Relaxed structures: amorphous SiO2/HfO2 with an oxide layer of 50% Li and 50% Pr

Each slab has the added oxide between SiO2 below and HfO2 above. Learned potentials melted, quenched and relaxed it. DFT then relaxed only its middle, for up to 12 steps.

A slab (Hf24Li4O104Pr4Si24), relaxed in r2SCAN:
160
Lattice="10.5 0 0 0 10.5 0 0 0 28" pbc="T T F"
O 8.869 8.301 5.031
O 10.175 5.834 5.152
O 0.759 0.532 5.289
O 0.396 3.266 5.334
O 6.502 7.397 5.278
O 6.655 10.052 5.281
O 6.299 2.237 5.418
O 8.28 4 5.433
O 0.887 8.255 5.593
Si 10.03 7.358 5.719
Si 7.415 8.677 5.676
Si 9.808 4.388 5.827
O 5.803 4.938 5.83
Si 6.811 3.659 6.024
Si 0.844 1.93 6.139
Si 6.358 0.833 6.262
Si 0.954 9.727 6.274
Si 6.037 6.415 6.474
O 2.39 1.992 6.702
O 2.43 9.941 6.942
O 4.859 0.7 6.978
O 4.779 7.23 7.115
O 7.738 0.859 7.161
O 10.222 1.77 7.339
O 9.678 7.114 7.282
O 7.6 8.695 7.318
O 10.159 9.803 7.296
Si 3.263 0.778 7.413
O 9.866 4.404 7.442
O 6.827 3.411 7.621
O 7.197 6.24 7.632
Si 9.21 0.554 7.808
Si 8.287 7.394 8.05
O 2.878 5.903 8.183
O 4.265 3.652 8.44
Si 3.914 7.117 8.459
Si 5.813 3.382 8.908
O 1.551 3.767 8.878
Si 10.464 4.146 8.908
O 3.203 1.04 8.985
Si 2.98 4.489 8.984
O 3.099 8.379 9.045
O 9.026 0.233 9.352
O 5.975 1.891 9.544
O 8.642 7.487 9.611
O 9.626 3.013 9.708
O 4.988 6.764 9.655
O 10.291 5.467 9.812
O 6.031 4.449 10.128
O 0.799 7.8 10.142
Si 9.985 6.926 10.381
Si 2.228 8.496 10.448
O 3.418 4.887 10.526
Si 3.002 0.766 10.559
Si 4.957 5.536 10.732
O 1.936 10.072 10.711
Si 8.696 0.041 10.893
Si 5.87 1.057 10.917
O 7.064 10.46 11.049
O 4.5 0.176 11.065
Si 9.484 2.864 11.319
O 2.604 2.047 11.393
O 9.352 9.276 11.591
O 9.341 1.289 11.685
O 3 7.881 11.699
O 8.091 3.548 11.828
Li 2.65 6.057 12.017
O 9.651 6.795 11.987
O 0.141 3.584 12.121
O 5.94 2.034 12.177
O 5.029 6.04 12.241
O 7.362 7.917 12.683
Si 8.921 8.143 12.692
Pr 5.226 8.411 12.72
Li 9.365 4.95 12.812
Si 7.079 2.886 12.944
Hf 1.937 3.02 13.05
O 2.349 4.907 13.366
O 6.401 4.043 13.817
O 7.896 2.033 14.058
O 9.56 8.531 14.114
O 3.532 2.663 14.215
O 1.018 1.963 14.539
Pr 4.338 4.84 14.621
O 8.912 4.842 14.578
O 5.411 8.652 14.987
Pr 9.671 0.454 15.093
Hf 7.618 3.63 15.538
Pr 9.728 6.634 15.679
Li 3.867 9.415 15.899
Hf 2.541 2.184 16.021
O 3.777 0.68 16.409
O 5.82 3.722 16.435
O 3.119 4.044 16.393
O 0.792 9.898 16.366
O 8.727 2.176 16.6
O 7.714 7.166 16.627
O 7.893 10.152 16.706
Hf 6.499 8.719 16.756
O 0.658 5.181 16.901
O 4.528 6.197 17.043
O 8.321 4.744 17.108
O 1.022 2.291 17.363
O 4.585 9.036 17.608
Hf 9.976 3.535 17.65
Hf 4.471 4.203 17.887
O 10.292 7.621 17.918
Hf 0.879 9.333 18.181
Hf 4.32 0.529 18.353
Hf 8.233 0.932 18.444
O 3.716 2.424 18.358
Hf 7.745 6.145 18.498
O 2.326 7.808 18.45
Hf 1.074 6.172 18.553
Hf 4.324 7.256 18.638
O 6.39 7.698 18.664
O 6.298 0.299 18.877
O 6.162 5.009 19.006
O 2.903 5.238 19.025
O 9.707 10.209 18.989
O 2.527 10.404 19.023
Li 1.71 1.859 19.075
O 9.31 2.469 19.091
O 9.747 5.196 19.094
O 0.951 1.112 20.671
O 4.455 1.107 20.67
O 7.959 1.111 20.674
O 0.955 6.363 20.683
O 4.457 6.358 20.679
O 7.962 6.36 20.678
O 0.958 3.835 20.878
O 4.454 3.831 20.868
O 7.96 3.834 20.873
O 0.959 9.082 20.87
O 4.46 9.08 20.864
O 7.963 9.083 20.868
Hf 2.707 4.949 21.166
Hf 6.207 4.948 21.159
Hf 9.709 4.952 21.167
Hf 2.709 10.197 21.15
Hf 6.211 10.198 21.154
Hf 9.71 10.202 21.156
Hf 0.956 2.36 22.261
Hf 4.455 2.36 22.256
Hf 7.957 2.362 22.26
Hf 0.959 7.616 22.265
Hf 4.46 7.614 22.26
Hf 7.961 7.614 22.261
O 2.705 1.067 22.621
O 6.206 1.067 22.626
O 9.707 1.069 22.631
O 2.709 6.321 22.637
O 6.212 6.318 22.631
O 9.708 6.322 22.64
O 2.709 3.508 22.693
O 6.204 3.509 22.683
O 9.706 3.511 22.693
O 2.712 8.763 22.684
O 6.21 8.761 22.682
O 9.71 8.765 22.688

A slab (Hf24Li4O104Pr4Si24), relaxed in r2SCAN:
160
Lattice="10.5 0 0 0 10.5 0 0 0 28" pbc="T T F"
O 4.819 0.511 5.035
O 2.461 5.691 5.199
O 5.513 8.206 5.187
O 7.657 6.452 5.34
O 1.726 8.403 5.302
O 7.354 10.024 5.303
O 10.147 10.12 5.275
O 2.208 0.648 5.363
O 3.628 3.132 5.389
O 5.112 5.533 5.376
O 10.402 6.494 5.569
Si 5.764 9.775 5.631
Si 3.611 1.467 5.712
Si 3.704 4.766 5.802
Si 6.106 6.777 5.779
Si 1.471 6.856 5.837
Si 1.202 9.896 5.782
Si 8.765 9.824 6.12
Si 8.962 6.721 6.311
O 8.879 8.307 6.716
O 5.441 9.821 7.238
O 8.666 0.412 7.31
O 3.866 1.414 7.312
O 3.632 4.993 7.422
O 1.766 6.825 7.446
O 6.324 6.992 7.385
O 1.096 9.805 7.386
O 8.414 3.063 7.457
O 8.94 5.704 7.591
Si 5.03 0.634 8.129
Si 7.987 1.631 8.106
O 6.371 1.542 8.179
Si 3.048 6.274 8.267
Si 8.961 4.293 8.387
O 4.09 7.516 8.465
O 0.04 3.918 8.748
Si 5.635 7.204 8.795
Si 0.926 10.191 8.952
O 0.843 1.251 9.136
O 4.551 0.361 9.607
O 8.478 1.574 9.695
O 8.026 4.4 9.698
O 2.651 5.641 9.706
O 5.767 5.826 9.678
O 6.345 8.346 9.691
O 10.181 9.423 9.741
O 2.247 9.565 9.714
Pr 1.486 3.15 10.168
Si 3.267 10.495 10.533
Si 7.022 5.285 10.554
O 7.787 6.617 11.121
Si 7.033 8.061 11.132
Si 8.955 1.816 11.208
O 2.657 1.277 11.254
Si 9.77 9.433 11.309
Si 2.812 5.683 11.353
O 8.12 9.2 11.437
O 10.051 2.913 11.635
O 3.593 4.234 11.626
O 3.671 6.993 11.746
O 6.546 4.387 11.781
O 3.973 9.691 11.76
O 9.715 0.491 11.892
O 1.381 5.486 11.984
O 7.605 1.933 12.198
Li 0.065 6.687 12.167
O 5.945 8.122 12.317
O 0.042 8.505 12.314
Si 4.319 8.289 12.487
Li 3.696 1.036 12.834
Si 6.739 3.19 12.836
Li 7.519 10.229 13.015
O 5.22 2.635 13.111
Si 3.837 3.618 13.156
O 2.707 2.549 13.579
Pr 0.556 1.925 13.719
O 3.81 8.467 13.968
O 7.506 3.748 14.14
O 4.009 4.844 14.127
Li 0.521 8.66 14.174
O 8.464 6.811 14.616
O 7.148 9.378 14.63
O 0.649 10.491 14.95
Si 7.282 7.846 15.11
Pr 3.253 6.651 15.163
O 10.21 3.472 15.291
Hf 8.666 4.922 15.279
O 5.949 6.934 15.261
O 0.932 7.095 15.297
Pr 5.982 10.466 16.683
O 4.636 1.896 16.785
O 7.508 8.12 16.802
O 1.928 1.833 16.87
O 7.263 2.01 16.915
O 7.321 4.997 16.852
O 9.839 5.37 16.926
Hf 0.902 10.445 16.892
O 1.9 5.152 17.024
O 4.656 5.165 16.977
O 4.749 8.467 16.99
O 2.115 8.679 16.991
Hf 0.636 3.441 17.219
Hf 0.648 7.071 17.247
Hf 5.777 3.428 17.348
Hf 5.816 6.82 17.347
O 10.065 8.957 17.426
O 9.996 1.294 17.472
Hf 3.284 1.673 18.446
Hf 8.421 1.803 18.502
Hf 3.384 8.729 18.541
O 9.659 3.505 18.64
Hf 3.229 5.162 18.57
Hf 8.56 5.2 18.574
Hf 8.501 8.512 18.552
O 4.458 10.49 18.581
O 4.417 3.412 18.837
O 9.665 6.889 18.849
O 7.535 10.384 18.769
O 4.397 6.868 18.853
O 1.903 10.487 18.912
O 1.867 3.419 18.971
O 7.102 3.503 19.008
O 1.887 6.926 18.961
O 7.122 6.873 18.982
O 3.045 1.677 20.638
O 3.04 5.175 20.637
O 3.046 8.69 20.639
O 8.297 1.677 20.656
O 8.292 5.18 20.655
O 8.301 8.687 20.656
O 0.515 1.677 20.842
O 5.771 1.679 20.848
O 0.512 5.176 20.838
O 5.767 5.181 20.842
O 0.518 8.679 20.843
O 5.772 8.682 20.847
Hf 1.628 3.427 21.121
Hf 6.882 3.429 21.138
Hf 1.627 6.928 21.12
Hf 6.882 6.93 21.139
Hf 1.632 10.429 21.124
Hf 6.887 10.43 21.141
Hf 4.292 1.678 22.229
Hf 9.549 1.674 22.238
Hf 4.29 5.178 22.226
Hf 9.546 5.175 22.238
Hf 4.294 8.682 22.227
Hf 9.551 8.677 22.239
O 2.997 3.43 22.595
O 8.251 3.428 22.612
O 2.998 6.931 22.589
O 8.252 6.929 22.612
O 3.001 10.434 22.599
O 8.255 10.429 22.617
O 0.194 3.426 22.656
O 5.437 3.432 22.656
O 0.194 6.923 22.654
O 5.437 6.929 22.657
O 0.198 10.426 22.659
O 5.441 10.429 22.661

A slab (Hf24Li4O104Pr4Si24), relaxed in r2SCAN:
160
Lattice="10.5 0 0 0 10.5 0 0 0 28" pbc="T T F"
O 3.032 5.545 5.102
O 1.016 7.548 5.137
O 3.666 2.724 5.179
O 10.329 9.98 5.327
O 8.821 7.913 5.403
O 6.169 8.656 5.527
O 4.324 0.111 5.563
O 1.853 0.997 5.71
O 9.912 2.078 5.823
O 6.963 6.157 5.767
Si 2.386 6.914 5.784
O 3.54 8.05 5.765
Si 10.304 8.427 5.805
Si 3.625 4.202 5.868
Si 3.38 1.358 6.03
Si 0.332 0.782 6.146
Si 7.364 7.682 6.071
Si 4.714 9.126 6.108
O 5.187 4.408 6.236
O 7.902 3.769 6.255
O 10.488 4.592 6.547
Si 6.7 4.818 6.613
Si 9.413 3.357 6.691
O 2.556 3.998 7.092
O 1.871 6.428 7.268
O 10.494 8.426 7.436
Si 1.29 4.928 7.504
O 3.558 1.579 7.637
O 0.295 0.471 7.749
O 7.48 7.823 7.67
O 4.841 9.188 7.71
O 6.757 5.049 8.224
O 9.469 2.91 8.252
Si 10.331 9.633 8.525
O 4.723 3.605 8.851
Si 4.16 2.117 9.027
O 0.936 4.483 9.001
O 8.765 9.776 8.98
Si 7.68 8.484 9.144
Si 4.958 9.798 9.183
O 5.228 0.892 9.338
Li 8.717 1.439 9.399
Si 5.704 4.784 9.444
Si 10.335 3.437 9.634
O 0.846 9.169 9.704
O 6.293 9.079 9.752
O 3.514 9.336 9.824
O 4.955 6.03 10.063
O 3.105 2.131 10.239
O 8.303 7.461 10.206
O 0.154 2.035 10.29
Li 3.664 7.19 10.334
O 6.599 4.14 10.627
O 9.589 4.388 10.728
Si 2.108 9.393 10.693
O 8.048 1.906 11.076
O 1.681 0.273 11.428
Si 7.04 2.977 11.628
Si 2.813 1.452 11.671
O 2.411 8.193 11.749
Si 8.696 7.689 11.809
O 3.965 0.31 12.016
O 5.655 2.119 12.022
Li 5.455 5.909 11.998
O 9.293 9.137 12.014
Si 10.209 4.967 12.142
Pr 9.848 0.818 12.247
O 1.317 4.891 12.188
O 9.676 6.494 12.258
O 7.276 7.458 12.648
O 6.368 9.928 12.575
Si 5.367 0.657 12.711
O 2.617 2.429 12.908
O 4.766 7.819 12.859
O 7.168 3.679 13.088
O 4.395 4.739 13.153
Si 3.166 8.018 13.244
Si 6.217 8.475 13.333
O 9.737 4.086 13.413
Hf 2.496 4.602 13.781
O 2.569 6.674 13.891
O 0.705 0.641 14.123
Hf 5.275 3.193 14.061
O 5.097 1.129 14.222
O 8.576 1.34 14.228
O 2.924 9.16 14.323
Hf 8.533 3.231 14.76
O 6.335 8.694 14.912
Pr 2.775 0.86 15.118
O 3.569 3.258 15.196
O 6.557 3.335 15.542
Hf 9.95 0.292 15.62
O 10.1 8.884 15.613
O 1.786 4.996 15.726
O 10.021 2.763 15.93
Pr 1.467 7.566 15.966
O 8.092 0.107 16.838
O 1.146 0.441 16.795
Hf 6.385 9.499 16.758
O 4.782 0.104 16.86
O 8.301 4.685 16.883
O 4.868 5.392 16.931
Hf 3.129 4.247 17.128
O 0.13 6.313 17.334
Hf 10.336 4.187 17.417
Hf 6.399 4.035 17.496
O 4.495 2.88 17.686
O 3.081 7.586 17.744
O 6.281 7.837 17.81
O 1.63 3.112 17.867
O 9.764 2.385 18.448
Pr 8.5 6.676 18.389
O 6.778 2.393 18.523
Hf 4.637 6.683 18.504
Hf 4.839 1.156 18.6
Hf 1.072 1.257 18.619
Hf 8.307 1.064 18.668
Li 1.6 6.549 18.875
O 2.977 0.476 19.041
O 3.131 5.226 18.971
O 6.471 5.343 19.032
O 6.476 10.386 19.001
O 10.01 10.423 19.105
O 9.837 4.954 19.195
O 1.238 1.194 20.731
O 4.745 1.196 20.726
O 8.248 1.19 20.735
O 1.234 6.442 20.732
O 4.743 6.441 20.728
O 8.24 6.441 20.731
O 1.238 3.917 20.92
O 4.741 3.92 20.921
O 8.239 3.913 20.92
O 1.242 9.169 20.923
O 4.746 9.171 20.911
O 8.248 9.166 20.923
Hf 2.989 5.037 21.213
Hf 6.492 5.038 21.215
Hf 9.988 5.036 21.213
Hf 2.995 10.289 21.209
Hf 6.499 10.289 21.209
Hf 9.995 10.289 21.22
Hf 1.24 2.453 22.312
Hf 4.742 2.454 22.31
Hf 8.241 2.452 22.316
Hf 1.239 7.703 22.312
Hf 4.742 7.706 22.305
Hf 8.241 7.701 22.313
O 2.997 1.165 22.677
O 6.493 1.165 22.679
O 9.996 1.164 22.692
O 2.99 3.606 22.74
O 6.49 3.606 22.744
O 9.989 3.604 22.741
O 2.99 6.417 22.677
O 6.492 6.415 22.683
O 9.989 6.412 22.683
O 2.996 8.856 22.734
O 6.49 8.857 22.735
O 9.992 8.854 22.748

A slab (Hf24Li4O104Pr4Si24), relaxed in r2SCAN:
160
Lattice="10.5 0 0 0 10.5 0 0 0 28" pbc="T T F"
O 9.19 0.723 5.046
O 6.332 1.3 5.025
O 3.861 0.31 5.189
O 1.359 10.039 5.272
O 3.289 8.157 5.452
O 3.444 5.372 5.605
Si 7.74 1.018 5.8
Si 2.856 9.693 5.835
Si 10.483 0.13 5.917
Si 4.929 1.329 5.879
O 4.402 2.863 5.959
Si 3.821 6.833 6.231
O 5.456 6.79 6.248
O 7.414 4.981 6.518
O 1.947 3.514 6.604
Si 3.469 4.04 6.554
O 8.003 7.577 6.614
O 7.447 10.14 6.581
O 0.426 1.409 6.787
O 7.867 2.301 6.786
O 9.841 3.925 6.752
O 9.927 9.384 6.79
Si 6.879 6.454 6.943
Si 0.567 2.962 7.178
Si 8.284 3.799 7.214
Si 8.409 9.022 7.219
O 5.157 0.792 7.413
O 3.045 9.826 7.465
O 3.082 6.84 7.71
O 3.98 4.497 8.059
O 5.314 8.679 8.233
Si 4.472 10.071 8.238
O 6.716 6.516 8.562
O 0.556 2.949 8.797
O 8.104 3.951 8.806
O 1.366 5.771 8.844
O 8.279 9.181 8.811
Si 3.096 5.737 8.965
Li 5.744 4.624 9.235
O 0.218 8.212 9.342
Si 5.714 7.569 9.352
O 10.273 0.33 9.545
Si 0.31 6.622 9.704
Si 9.622 9.345 9.725
Si 0.683 1.67 9.827
O 9.293 6.054 9.753
O 4.439 6.634 9.801
O 4.339 10.38 9.815
O 2.228 1.25 9.94
Si 8.301 4.819 10.202
O 2.946 4.894 10.489
O 6.819 5.075 10.729
O 6.421 8.185 10.682
Si 3.432 0.677 10.906
O 0.99 6.582 11.191
O 9.019 9.009 11.178
O 9.12 3.997 11.32
O 0.281 2.046 11.361
O 4.304 1.944 11.482
Si 2.006 5.385 11.72
Si 7.603 8.532 11.818
O 2.814 10.268 12.108
Si 10.224 3.314 12.252
Pr 5.303 6.012 12.337
Li 1.035 0.542 12.361
O 1.03 4.293 12.431
Li 1.728 7.869 12.352
O 7.608 7.186 12.725
Si 5.044 2.433 12.887
O 2.837 6.146 12.863
O 6.545 1.906 13.029
O 7.252 9.605 12.975
O 4.838 3.988 13.235
O 4.995 8.111 13.542
O 10.321 10.445 13.48
O 9.728 2.801 13.672
O 0.676 7.758 13.859
O 4.1 1.667 14.072
Pr 8.158 0.997 14.249
Si 0.147 9.171 14.406
Pr 3.764 9.802 14.368
Hf 6.774 8.038 14.455
O 6.154 6.09 14.635
O 2.229 3.453 14.936
Li 0.589 2.563 14.982
Pr 1.663 5.781 15.076
O 9.126 9.037 15.151
O 1.466 9.652 15.327
Si 3.416 2.482 15.357
O 5.981 9.752 15.385
Hf 5.418 5.036 16.127
O 3.699 6.114 16.206
O 3.019 1.234 16.349
O 4.574 3.203 16.266
O 7.661 2.278 16.511
O 10.388 5.233 16.526
O 10.484 2.476 16.686
O 7.223 7.746 16.718
O 7.349 4.984 16.824
O 0.374 7.809 16.947
O 3.749 8.724 16.904
Hf 9.02 3.852 17.114
Hf 9.054 8.919 17.181
Hf 5.74 9.27 17.337
Hf 1.81 9.374 17.354
O 10.4 10.298 17.657
O 7.614 10.2 17.783
O 5.244 0.482 18.113
O 5.347 5.592 18.117
Hf 3.639 6.745 18.223
Hf 7.071 1.595 18.29
Hf 3.713 1.831 18.305
O 2.073 5.556 18.272
Hf 0.462 1.606 18.375
Hf 0.272 6.327 18.352
Hf 7.272 6.367 18.384
O 2.202 0.369 18.585
O 9.021 5.218 18.703
O 8.985 2.524 18.812
O 2.024 2.855 18.832
O 8.944 7.768 18.815
O 5.505 2.811 18.851
O 2.035 8.029 18.866
O 5.574 7.952 18.852
O 0.257 1.529 20.484
O 3.754 1.53 20.486
O 7.256 1.529 20.485
O 0.258 6.78 20.489
O 3.755 6.779 20.489
O 7.253 6.781 20.489
O 0.255 4.051 20.677
O 3.755 4.052 20.682
O 7.256 4.052 20.68
O 0.255 9.301 20.68
O 3.758 9.304 20.678
O 7.254 9.301 20.683
Hf 2.004 2.933 20.97
Hf 5.505 2.934 20.97
Hf 9.005 2.933 20.969
Hf 2.006 8.184 20.973
Hf 5.504 8.182 20.975
Hf 9.005 8.183 20.974
Hf 0.256 0.268 22.066
Hf 3.757 0.268 22.067
Hf 7.256 0.267 22.068
Hf 0.256 5.517 22.068
Hf 3.754 5.517 22.071
Hf 7.255 5.517 22.069
O 2.004 1.557 22.442
O 5.506 1.552 22.437
O 9.005 1.553 22.438
O 2.005 6.808 22.445
O 5.502 6.803 22.445
O 9.005 6.804 22.443
O 2.002 4.366 22.496
O 5.506 4.362 22.499
O 9.006 4.364 22.497
O 2.007 9.618 22.495
O 5.504 9.611 22.504
O 9.006 9.614 22.5

A slab (Hf24Li4O104Pr4Si24), relaxed in r2SCAN:
160
Lattice="10.5 0 0 0 10.5 0 0 0 28" pbc="T T F"
O 3.067 4.83 5.042
O 4.667 7.1 5.11
O 5.625 4.54 5.162
O 2.52 8.545 5.237
O 5.421 1.825 5.423
O 1.335 2.779 5.452
O 0.708 10.421 5.495
Si 4.436 5.567 5.556
O 0.04 7.7 5.572
O 4.965 9.688 5.555
O 9.241 5.176 5.683
Si 4.02 8.399 5.847
O 3.071 0.876 5.944
O 7.597 3.036 5.921
Si 5.995 3.208 6.027
Si 1.106 8.886 5.955
Si 1.522 1.25 6.058
Si 2.011 4.146 6.084
Si 4.64 0.647 6.189
Si 10.241 6.297 6.35
O 1.077 5.396 6.538
Si 8.636 4.002 6.652
O 4.352 5.691 7.177
O 9.753 3.099 7.393
O 2.792 3.655 7.438
O 3.855 8.33 7.476
O 1.115 1.322 7.603
O 5.402 3.393 7.551
O 1.316 8.785 7.581
O 5.012 0.699 7.773
O 7.817 4.798 7.808
O 9.558 6.74 7.769
Si 4.153 4.334 8.036
Si 10.461 2.067 8.411
Si 2.661 8.774 8.499
Si 8.626 5.834 8.738
Li 5.102 6.966 8.672
O 9.401 1.036 9.068
O 5.829 9.073 9.173
Si 4.867 10.41 9.162
O 7.44 7.052 9.251
O 3.272 10.011 9.276
O 2.338 7.48 9.384
O 4.487 5.028 9.469
O 0.84 2.543 9.708
O 8.934 5.002 10.042
Si 7.124 8.463 10.019
O 8.305 9.529 10.032
O 5.172 0.906 10.355
Si 9.242 0.259 10.499
O 3.184 3.31 10.528
Si 1.86 2.468 11.006
Si 3.808 4.714 10.985
Si 2.577 7.249 10.96
O 4.107 7.751 11.126
O 2.534 5.681 11.246
O 0.067 10.159 11.25
O 2.693 1.09 11.488
Pr 7.21 3.99 11.467
O 8.616 1.323 11.567
O 6.554 8.377 11.556
Si 4.343 1.013 11.811
O 1.564 8.08 11.818
O 4.992 4.987 12.014
Si 5.031 8.482 12.237
O 1.1 2.998 12.268
O 9.413 8.018 12.309
Si 0.233 8.861 12.282
O 4.55 9.996 12.438
O 5.034 2.191 12.572
O 7.648 5.582 12.9
Li 1.478 0.901 13.316
Si 8.716 1.402 13.254
O 7.993 2.868 13.446
O 5.165 7.658 13.587
O 0.703 9.352 13.797
O 8.103 0.067 13.905
Pr 7.814 8.149 13.893
O 10.132 1.586 14.035
O 3.034 4.875 14.215
Hf 4.76 5.648 14.242
Li 4.431 2.718 14.302
Pr 1.134 3.622 14.479
O 2.631 1.641 14.598
O 5.813 4.069 14.624
Hf 7.759 4.596 14.595
O 9.689 5.003 15.061
O 6.889 6.449 15.25
Si 0.746 8.437 15.198
O 1.886 7.325 15.332
O 9.75 7.818 15.425
Pr 9.599 0.648 16.203
O 4.455 5.995 16.362
O 0.969 9.626 16.366
Hf 2.878 1.41 16.503
O 4.031 2.997 16.46
O 0.93 2.131 16.612
O 7.627 10.126 16.707
O 4.341 0.033 16.772
O 7.813 4.625 16.788
O 1.042 4.76 16.831
Hf 9.691 5.974 16.871
Hf 2.513 6.258 17.014
Li 6.106 0.801 17.214
Hf 6.351 6.25 17.182
O 8.203 7.155 17.671
O 0.596 7.114 17.779
O 5.837 7.986 17.934
O 2.936 7.92 18.016
O 9.366 2.302 18.062
O 6.13 2.469 18.2
Hf 0.761 3.34 18.261
Hf 4.327 3.55 18.339
Hf 7.707 9.04 18.291
Hf 4.359 9.332 18.317
Hf 7.802 3.462 18.432
Hf 1.044 8.949 18.369
O 2.622 2.454 18.528
O 9.678 9.838 18.64
O 9.649 4.842 18.737
O 2.881 5.09 18.717
O 6.054 4.999 18.783
O 2.533 10.279 18.835
O 6.135 10.273 18.912
O 0.88 3.78 20.465
O 4.377 3.778 20.467
O 7.877 3.779 20.465
O 0.879 9.03 20.463
O 4.377 9.028 20.465
O 7.879 9.029 20.462
O 0.88 1.057 20.658
O 4.379 1.056 20.659
O 7.878 1.056 20.658
O 0.879 6.306 20.659
O 4.379 6.305 20.662
O 7.88 6.306 20.658
Hf 6.129 5.192 20.95
Hf 9.629 5.193 20.949
Hf 2.628 10.443 20.948
Hf 6.128 10.443 20.947
Hf 9.629 10.444 20.947
Hf 2.628 5.192 20.951
Hf 0.88 2.528 22.048
Hf 4.379 2.528 22.049
Hf 7.879 2.528 22.048
Hf 0.879 7.78 22.048
Hf 4.38 7.778 22.049
Hf 7.88 7.779 22.046
O 2.626 3.823 22.425
O 6.128 3.824 22.424
O 9.629 3.822 22.421
O 2.627 9.073 22.422
O 6.13 9.074 22.421
O 9.627 9.073 22.419
O 2.63 1.381 22.473
O 6.129 1.383 22.473
O 9.628 1.381 22.472
O 2.629 6.632 22.474
O 6.13 6.634 22.472
O 9.629 6.632 22.473

A slab (Hf24Li4O104Pr4Si24), relaxed in r2SCAN:
160
Lattice="10.5 0 0 0 10.5 0 0 0 28" pbc="T T F"
O 4.816 9.271 5.044
O 5.303 1.534 5.17
O 2.946 6.941 5.267
O 7.318 10.379 5.255
O 1.127 8.597 5.358
O 5.71 4.229 5.471
Si 5.718 0.02 5.617
O 1.994 0.681 5.687
O 0.053 6.23 5.834
O 5.503 6.865 5.752
Si 4.252 7.87 5.76
O 3.381 3.003 6.018
O 7.854 5.862 5.97
Si 1.434 7.113 5.953
O 9.991 10.393 5.961
O 0.699 2.908 6.127
Si 5.011 2.874 6.052
O 8.59 2.023 6.245
Si 1.025 9.971 6.186
Si 8.499 0.38 6.267
Si 6.28 5.552 6.258
Si 2.096 2.129 6.443
Si 9.253 5.872 6.802
Si 9.8 2.844 6.974
O 5.594 0.103 7.241
O 3.852 8.416 7.226
O 9.397 4.352 7.341
O 5.571 2.79 7.597
O 1.685 7.072 7.572
O 1.512 9.627 7.716
O 8.112 10.235 7.71
O 6.005 5.307 7.859
O 2.183 1.842 8.048
O 9.069 6.907 8.065
Si 2.499 8.381 8.108
O 10.091 1.973 8.311
Si 6.66 10.375 8.422
Si 5.738 3.947 8.735
Si 1.003 2.122 9.124
O 6.468 8.975 9.212
O 6.679 1.024 9.599
O 4.483 3.949 9.74
O 7.022 3.85 9.675
Si 9.304 6.674 9.673
O 2.651 8.269 9.714
O 1.082 3.528 9.932
O 9.325 5.084 9.965
O 0.031 7.521 10.169
O 1.235 1.244 10.526
O 8.855 2.347 10.48
O 7.991 7.295 10.522
Si 7.385 8.809 10.544
O 8.537 10.079 10.541
Si 8.367 3.921 10.573
Si 7.819 1.118 10.799
O 3.021 5.713 10.836
Si 3.062 7.306 10.993
Si 3.891 4.37 11.2
Pr 0.401 9.466 11.209
Si 1.352 2.797 11.409
O 4.478 7.845 11.439
O 2.903 3.179 11.73
O 6.632 9.101 11.888
O 8.063 4.347 12.082
Li 7.189 6.026 12.143
O 1.964 7.661 12.207
O 7.373 1.361 12.321
O 4.989 4.629 12.363
O 0.351 2.846 12.596
Li 6.678 3.268 12.802
O 9.912 9.58 13.094
Li 9.472 3.815 13.239
Hf 5.272 8.465 13.163
O 6.413 6.911 13.714
Si 2.191 7.168 13.784
O 3.793 6.959 13.946
Pr 8.63 0.443 14.206
O 1.435 5.8 14.228
O 3.931 9.877 14.154
Hf 5.113 5.278 14.413
O 6.592 9.587 14.401
O 6.785 4.19 14.543
O 1.613 8.323 14.709
O 0.783 0.987 15.035
O 4.048 3.905 15.314
Hf 2.19 10.077 15.341
O 9.268 2.675 15.358
Hf 5.309 0.281 15.476
O 6.675 1.646 15.635
O 1.232 3.63 15.61
Pr 7.449 7.689 15.729
Si 0.302 2.334 15.81
Si 1.18 5.25 15.754
Hf 7.432 3.442 16.245
O 5.47 6.233 16.287
O 3.528 0.759 16.41
O 10.336 5.815 16.398
O 9.007 9.469 16.413
O 7.894 5.416 16.811
O 2.409 5.594 16.8
O 5.82 9.44 16.777
O 2.031 9.407 17.226
Hf 3.753 3.981 17.265
O 0.412 1.943 17.395
O 5.804 3.755 17.555
O 8.281 2.624 18.144
Hf 6.037 5.886 18.224
Hf 9.333 5.902 18.229
O 7.493 7.636 18.192
Hf 2.514 0.642 18.345
O 2.945 2.535 18.255
Hf 9.434 9.321 18.281
Pr 2.5 7.287 18.402
O 10.419 7.613 18.486
O 4.786 7.569 18.601
Hf 5.943 9.123 18.662
O 0.132 4.487 18.948
Hf 9.914 2.522 19.013
O 4.149 5.149 18.95
O 0.483 0.042 19.078
Li 6.407 2.741 19.124
O 7.725 10.129 19.11
O 4.165 10.238 19.084
O 7.672 5.072 19.209
O 2.387 1.162 20.709
O 5.883 1.158 20.71
O 9.387 1.157 20.715
O 2.389 6.411 20.716
O 5.885 6.408 20.719
O 9.384 6.407 20.719
O 2.382 3.885 20.911
O 5.883 3.884 20.91
O 9.388 3.88 20.91
O 2.383 9.136 20.914
O 5.886 9.13 20.909
O 9.384 9.132 20.906
Hf 0.635 4.996 21.203
Hf 4.133 4.998 21.204
Hf 7.637 4.997 21.201
Hf 0.633 10.248 21.195
Hf 4.136 10.245 21.197
Hf 7.634 10.246 21.196
Hf 2.384 2.409 22.296
Hf 5.883 2.41 22.294
Hf 9.385 2.411 22.297
Hf 2.384 7.661 22.3
Hf 5.886 7.659 22.301
Hf 9.385 7.664 22.298
O 0.642 1.115 22.669
O 4.136 1.115 22.668
O 7.628 1.119 22.666
O 0.633 3.555 22.729
O 4.13 3.555 22.724
O 7.636 3.557 22.721
O 0.641 6.368 22.672
O 4.135 6.365 22.678
O 7.636 6.367 22.674
O 0.63 8.809 22.723
O 4.136 8.805 22.722
O 7.635 8.809 22.722
